Relaxed structures from a DFT study of CH3CCHC(CH2)O adsorbed on Co/Si-terminated CoSi(100)

They can include metastable forms and reference structures, such as a clean host or a free molecule. Learned potentials proposed many of the starting structures, and made any amorphous part.

A slab (C5Co48H6OSi48), relaxed in rev-vdW-DF2 with the first 48 atoms held:
108
Lattice="12.4992 0 0 -3.1248 9.3744 0 0 0 25" pbc="T T F"
Co 0 2.219 6
Co 6.25 2.219 6
Co 3.125 5.344 6
Co 9.374 5.344 6
Co 0 8.469 6
Co 6.25 8.469 6
Si 0.983 0 6.055
Si 7.232 0 6.055
Si 4.107 3.125 6.055
Si 10.357 3.125 6.055
Si 0.983 6.25 6.055
Si 7.232 6.25 6.055
Si 4.687 0.58 6.874
Si 10.937 0.58 6.874
Co 2.468 1.562 6.929
Co 8.718 1.562 6.929
Si 1.562 3.704 6.874
Si 7.812 3.704 6.874
Co -0.657 4.687 6.929
Co 5.593 4.687 6.929
Si -1.562 6.829 6.874
Si 4.687 6.829 6.874
Co 2.468 7.812 6.929
Co 8.718 7.812 6.929
Co 4.687 2.468 8.21
Co 10.937 2.468 8.21
Co 1.562 5.593 8.21
Co 7.812 5.593 8.21
Co -1.562 8.718 8.21
Co 4.687 8.718 8.21
Si 0.58 1.562 8.264
Si 6.829 1.562 8.264
Si 3.704 4.687 8.264
Si 9.954 4.687 8.264
Si 0.58 7.812 8.264
Si 6.829 7.812 8.264
Co 5.344 0 9.139
Co 11.594 0 9.139
Si 3.125 0.983 9.084
Si 9.374 0.983 9.084
Co 2.219 3.125 9.139
Co 8.469 3.125 9.139
Si 0 4.107 9.084
Si 6.25 4.107 9.084
Co -0.906 6.25 9.139
Co 5.344 6.25 9.139
Si 3.125 7.232 9.084
Si 9.374 7.232 9.084
Co 0.015 2.228 10.423
Co 6.264 2.212 10.421
Co 3.122 5.342 10.433
Co 9.393 5.343 10.422
Co 0.01 8.473 10.426
Co 6.252 8.463 10.421
Si 0.984 0.006 10.483
Si 4.109 3.122 10.484
Si 10.358 3.126 10.482
Si 0.973 6.241 10.525
Si 7.239 6.251 10.486
Si 4.095 9.364 10.514
Si 10.939 0.549 11.296
Si 4.689 0.582 11.294
Co 8.728 1.528 11.312
Co 2.473 1.565 11.323
Si 1.572 3.697 11.316
Si 7.824 3.689 11.297
Co 5.631 4.654 11.285
Si -1.551 6.825 11.308
Si 4.701 6.818 11.29
Co 8.735 7.787 11.311
Co -0.637 4.665 11.363
Co 2.48 7.753 11.382
Co 10.958 2.441 12.572
Co 4.743 2.512 12.599
Co 7.874 5.619 12.598
Co 4.723 8.712 12.635
Co -1.535 8.754 12.597
Co 1.571 5.536 12.699
Si 0.627 1.537 12.841
Si 3.768 4.685 12.754
Si 9.981 4.704 12.787
Si 0.57 7.868 12.785
Si 6.876 1.554 12.876
Si 6.864 7.798 12.851
Co 8.484 3.084 13.393
Co 5.378 6.181 13.367
Co 8.462 9.322 13.417
Co 2.199 9.365 13.351
Si 9.451 0.935 13.473
Si 3.223 0.992 13.487
Co 2.224 3.141 13.496
Si -0.028 3.876 13.522
Si 6.363 4.067 13.464
Co -0.885 6.25 13.497
Si 9.48 7.212 13.487
Si 3.268 7.171 13.588
C 1.718 5.719 14.894
C -0.614 4.863 15.007
C 2.319 4.369 15.117
O 2.548 6.818 15.122
C 0.302 5.925 15.233
H 3.377 4.459 15.402
H 9.962 3.989 15.535
H 1.752 3.772 15.85
C 10.803 4.534 15.997
H 0.103 6.709 15.978
H 10.402 5.447 16.468
H -1.291 3.888 16.796

A slab (C5Co48H6OSi48), relaxed in rev-vdW-DF2 with the first 48 atoms held:
108
Lattice="12.4992 0 0 -3.1248 9.3744 0 0 0 25" pbc="T T F"
Co 0 2.219 6
Co 6.25 2.219 6
Co 3.125 5.344 6
Co 9.374 5.344 6
Co 0 8.469 6
Co 6.25 8.469 6
Si 0.983 0 6.055
Si 7.232 0 6.055
Si 4.107 3.125 6.055
Si 10.357 3.125 6.055
Si 0.983 6.25 6.055
Si 7.232 6.25 6.055
Si 4.687 0.58 6.874
Si 10.937 0.58 6.874
Co 2.468 1.562 6.929
Co 8.718 1.562 6.929
Si 1.562 3.704 6.874
Si 7.812 3.704 6.874
Co -0.657 4.687 6.929
Co 5.593 4.687 6.929
Si -1.562 6.829 6.874
Si 4.687 6.829 6.874
Co 2.468 7.812 6.929
Co 8.718 7.812 6.929
Co 4.687 2.468 8.21
Co 10.937 2.468 8.21
Co 1.562 5.593 8.21
Co 7.812 5.593 8.21
Co -1.562 8.718 8.21
Co 4.687 8.718 8.21
Si 0.58 1.562 8.264
Si 6.829 1.562 8.264
Si 3.704 4.687 8.264
Si 9.954 4.687 8.264
Si 0.58 7.812 8.264
Si 6.829 7.812 8.264
Co 5.344 0 9.139
Co 11.594 0 9.139
Si 3.125 0.983 9.084
Si 9.374 0.983 9.084
Co 2.219 3.125 9.139
Co 8.469 3.125 9.139
Si 0 4.107 9.084
Si 6.25 4.107 9.084
Co -0.906 6.25 9.139
Co 5.344 6.25 9.139
Si 3.125 7.232 9.084
Si 9.374 7.232 9.084
Co 0.036 2.22 10.398
Co 6.254 2.218 10.422
Co 3.131 5.343 10.433
Co 9.383 5.344 10.407
Co 0.019 8.455 10.424
Co 6.256 8.48 10.433
Si 7.236 0.009 10.514
Si 4.107 3.126 10.498
Si 10.362 3.121 10.467
Si 0.98 6.237 10.517
Si 7.226 6.256 10.477
Si -2.133 9.364 10.478
Si 4.696 0.562 11.301
Si 10.942 0.551 11.294
Co 2.495 1.522 11.298
Si 1.576 3.691 11.302
Si 7.808 3.697 11.311
Co 5.6 4.674 11.312
Si -1.536 6.807 11.32
Si 4.69 6.835 11.309
Co 2.482 7.777 11.325
Co 8.73 7.79 11.287
Co 8.717 1.558 11.386
Co -0.631 4.653 11.357
Co 10.977 2.427 12.508
Co 4.744 2.49 12.614
Co 7.84 5.644 12.584
Co -1.509 8.725 12.593
Co 4.749 8.758 12.644
Si 9.936 4.687 12.681
Co 1.597 5.588 12.661
Si 0.62 1.543 12.783
Si 6.861 1.571 12.829
Si 3.733 4.668 12.86
Si 0.584 7.737 12.885
Si 6.854 7.83 12.865
Si 3.232 0.921 13.448
Co 2.232 3.05 13.39
Co 5.332 6.217 13.419
Si 9.442 7.206 13.426
Co 2.21 9.318 13.4
Co 8.507 9.313 13.395
Co 8.446 3.175 13.522
Si 6.333 4.112 13.481
Co -1.005 6.139 13.537
Si 3.221 7.199 13.47
Si 9.552 0.973 13.639
Si 0.114 3.998 13.586
O -0.827 3.268 14.925
C 8.899 1.96 15.133
C 10.601 3.968 15.325
H 7.266 0.565 15.541
C 9.332 3.288 15.48
C -1.733 5.378 15.451
H -0.76 5.703 15.852
H 9.914 5.912 15.88
C 7.828 1.376 16.029
H 8.662 3.818 16.171
H 7.107 2.146 16.357
H 8.302 0.951 16.931

A slab (C5Co48H6OSi48), relaxed in rev-vdW-DF2 with the first 48 atoms held:
108
Lattice="12.4992 0 0 -3.1248 9.3744 0 0 0 25" pbc="T T F"
Co 0 2.219 6
Co 6.25 2.219 6
Co 3.125 5.344 6
Co 9.374 5.344 6
Co 0 8.469 6
Co 6.25 8.469 6
Si 0.983 0 6.055
Si 7.232 0 6.055
Si 4.107 3.125 6.055
Si 10.357 3.125 6.055
Si 0.983 6.25 6.055
Si 7.232 6.25 6.055
Si 4.687 0.58 6.874
Si 10.937 0.58 6.874
Co 2.468 1.562 6.929
Co 8.718 1.562 6.929
Si 1.562 3.704 6.874
Si 7.812 3.704 6.874
Co -0.657 4.687 6.929
Co 5.593 4.687 6.929
Si -1.562 6.829 6.874
Si 4.687 6.829 6.874
Co 2.468 7.812 6.929
Co 8.718 7.812 6.929
Co 4.687 2.468 8.21
Co 10.937 2.468 8.21
Co 1.562 5.593 8.21
Co 7.812 5.593 8.21
Co -1.562 8.718 8.21
Co 4.687 8.718 8.21
Si 0.58 1.562 8.264
Si 6.829 1.562 8.264
Si 3.704 4.687 8.264
Si 9.954 4.687 8.264
Si 0.58 7.812 8.264
Si 6.829 7.812 8.264
Co 5.344 0 9.139
Co 11.594 0 9.139
Si 3.125 0.983 9.084
Si 9.374 0.983 9.084
Co 2.219 3.125 9.139
Co 8.469 3.125 9.139
Si 0 4.107 9.084
Si 6.25 4.107 9.084
Co -0.906 6.25 9.139
Co 5.344 6.25 9.139
Si 3.125 7.232 9.084
Si 9.374 7.232 9.084
Co 0.022 2.215 10.419
Co 6.263 2.235 10.429
Co 3.148 5.344 10.431
Co 9.374 5.335 10.418
Co -0.005 8.469 10.425
Co 6.257 8.459 10.418
Si 7.229 0.005 10.463
Si 4.114 3.14 10.503
Si 10.365 3.124 10.483
Si 7.226 6.229 10.537
Si 0.982 6.253 10.487
Si -2.152 9.365 10.512
Si 4.683 0.574 11.299
Si 10.952 0.583 11.273
Co 2.481 1.537 11.313
Co 8.737 1.529 11.281
Si 1.58 3.699 11.297
Si 7.831 3.69 11.294
Co -0.618 4.66 11.287
Si -1.581 6.815 11.305
Si 4.696 6.824 11.324
Co 2.463 7.803 11.283
Co 5.618 4.681 11.406
Co 8.719 7.755 11.375
Co 4.726 2.472 12.609
Co 11.011 2.499 12.592
Co 1.629 5.637 12.61
Co -1.538 8.721 12.635
Co 4.691 8.779 12.572
Co 7.818 5.492 12.737
Si 6.8 7.886 12.736
Si 6.861 1.536 12.843
Si 3.756 4.703 12.831
Si 10.008 4.669 12.768
Si 0.592 7.81 12.848
Si 0.633 1.556 12.887
Si 9.48 0.944 13.439
Co 8.518 3.03 13.36
Co 2.235 3.1 13.395
Co -0.899 6.185 13.371
Si 3.171 7.25 13.425
Co 2.19 9.338 13.422
Co 8.444 9.372 13.351
Si 3.197 0.946 13.47
Si 0.12 4.078 13.452
Si 6.358 3.872 13.566
Co 5.309 6.339 13.591
Si 9.442 7.21 13.637
C 8.316 6.088 14.688
C 6.933 6.481 15.016
O 6.08 4.177 15.244
C 5.885 5.543 15.339
H 6.771 7.499 15.395
H 10.021 4.976 15.493
C 4.595 6.072 15.579
C 8.976 5.21 15.745
H 3.783 5.37 15.783
H 8.433 4.263 15.907
H 4.511 7.056 16.046
H 8.977 5.748 16.711

A slab (C5Co48H6OSi48), relaxed in rev-vdW-DF2 with the first 48 atoms held:
108
Lattice="12.4992 0 0 -3.1248 9.3744 0 0 0 25" pbc="T T F"
Co 0 2.219 6
Co 6.25 2.219 6
Co 3.125 5.344 6
Co 9.374 5.344 6
Co 0 8.469 6
Co 6.25 8.469 6
Si 0.983 0 6.055
Si 7.232 0 6.055
Si 4.107 3.125 6.055
Si 10.357 3.125 6.055
Si 0.983 6.25 6.055
Si 7.232 6.25 6.055
Si 4.687 0.58 6.874
Si 10.937 0.58 6.874
Co 2.468 1.562 6.929
Co 8.718 1.562 6.929
Si 1.562 3.704 6.874
Si 7.812 3.704 6.874
Co -0.657 4.687 6.929
Co 5.593 4.687 6.929
Si -1.562 6.829 6.874
Si 4.687 6.829 6.874
Co 2.468 7.812 6.929
Co 8.718 7.812 6.929
Co 4.687 2.468 8.21
Co 10.937 2.468 8.21
Co 1.562 5.593 8.21
Co 7.812 5.593 8.21
Co -1.562 8.718 8.21
Co 4.687 8.718 8.21
Si 0.58 1.562 8.264
Si 6.829 1.562 8.264
Si 3.704 4.687 8.264
Si 9.954 4.687 8.264
Si 0.58 7.812 8.264
Si 6.829 7.812 8.264
Co 5.344 0 9.139
Co 11.594 0 9.139
Si 3.125 0.983 9.084
Si 9.374 0.983 9.084
Co 2.219 3.125 9.139
Co 8.469 3.125 9.139
Si 0 4.107 9.084
Si 6.25 4.107 9.084
Co -0.906 6.25 9.139
Co 5.344 6.25 9.139
Si 3.125 7.232 9.084
Si 9.374 7.232 9.084
Co 0.009 2.221 10.42
Co 6.255 2.21 10.422
Co 3.138 5.337 10.427
Co 9.386 5.353 10.414
Co 0.008 8.471 10.431
Co 6.268 8.464 10.427
Si 4.1 3.111 10.512
Si 10.358 3.133 10.479
Si 7.227 6.249 10.488
Si 0.984 6.255 10.485
Si -2.144 9.364 10.499
Si 4.114 9.371 10.495
Si 4.707 0.567 11.294
Si 10.95 0.57 11.312
Co 8.738 1.527 11.316
Si 1.563 3.708 11.294
Si 7.814 3.67 11.292
Co 5.605 4.65 11.316
Co -0.651 4.7 11.322
Si -1.564 6.817 11.335
Si 4.699 6.813 11.303
Co 2.501 7.779 11.296
Co 8.72 7.796 11.336
Co 2.492 1.508 11.36
Co 4.723 2.459 12.642
Co 10.966 2.504 12.584
Co 1.602 5.635 12.603
Co 7.829 5.563 12.583
Co -1.557 8.685 12.624
Co 4.761 8.736 12.613
Si 0.568 1.607 12.719
Si 9.998 4.663 12.792
Si 0.632 7.815 12.81
Si 6.873 1.548 12.871
Si 3.733 4.663 12.858
Si 6.861 7.817 12.86
Co 2.18 3.1 13.358
Co 8.475 3.07 13.404
Co 5.345 6.192 13.401
Co 2.259 9.308 13.374
Si 9.51 0.963 13.491
Si 6.334 4.04 13.47
Si 0.078 4.111 13.503
Co -0.893 6.245 13.526
Si 9.25 7.082 13.525
Si 3.231 7.188 13.462
Co 8.564 9.303 13.489
Si 3.265 0.899 13.571
C 10.263 6.586 15.018
C -1.585 9.013 15.013
O 2.549 0.566 15.124
C -1.23 7.581 15.185
C 0.198 0.117 15.288
H 0.172 1.164 15.607
H 9.41 4.687 15.632
H -0.397 7.43 15.889
H 8.954 8.826 15.904
C 9.963 5.543 16.056
H -1.613 5.158 16.518
H 9.338 5.976 16.857
